Relaxed point defects in CdGaSbTe (R3m)

Each is one defect in a periodic cell, named by the atoms that it adds and removes. Nearby atoms may have rearranged, and its site needn't be the most stable one. Unless it was free, the lattice is the bulk crystal's, which may come from another functional.

Ga in place of one Te atom (Cd12Ga13Sb12Te11, charge +2, atomic moments summing to 0.5 μB), relaxed in r2SCAN+rVV10:
48
Lattice="-8.8373 2.5511 -7.4105 -2.2093 -8.9289 -7.4105 -11.0467 1.2756 7.4105" pbc="T T T"
Sb -11.054 -6.358 -11.895
Ga -11.086 -3.778 -11.209
Te -8.756 0.057 -8.665
Te -6.658 -3.868 -8.574
Te -15.546 -3.755 -8.646
Te -11.034 -3.78 -8.571
Cd -13.295 -5.052 -7.573
Cd -8.881 -5.193 -7.461
Cd -10.981 -1.203 -7.455
Cd -6.618 -1.316 -7.425
Cd -17.446 -5.223 -7.284
Cd -8.895 2.392 -7.19
Sb -13.329 -5.039 -4.784
Sb -8.884 -5.113 -4.679
Sb -4.447 -5.089 -4.656
Sb -11.057 -1.252 -4.691
Sb -6.671 -1.286 -4.658
Sb -15.498 -1.243 -4.675
Sb -13.235 2.567 -4.695
Sb -17.73 -5.076 -4.569
Sb -19.909 -1.276 -4.586
Ga -11.125 -6.386 -4.014
Ga -15.471 -6.374 -3.939
Ga -6.658 -6.376 -3.9
Ga -8.884 -2.563 -3.882
Ga -13.276 -2.506 -3.922
Ga -4.452 -2.54 -3.86
Ga -15.468 1.321 -3.928
Ga -17.672 -2.509 -3.809
Ga -6.644 1.235 -3.793
Ga -11.084 1.263 -3.816
Ga -11.771 -6.038 -1.578
Te -15.191 -6.307 -1.271
Te -15.523 1.314 -1.252
Te -8.919 -2.7 -1.224
Te -13.218 -2.573 -1.248
Te -4.377 -2.522 -1.212
Te -6.54 1.166 -1.15
Te -11.025 1.266 -1.177
Cd -8.817 -0.116 -0.116
Cd -13.278 0.039 -0.078
Cd -4.192 0.027 -0.055
Cd -15.443 -3.768 -0.01
Cd -6.595 -3.746 -0.032
Cd -11.1 -3.892 0.09
Sb -13.309 0 2.697
Sb -8.866 -0.008 2.665
Ga -11.079 -1.227 3.481
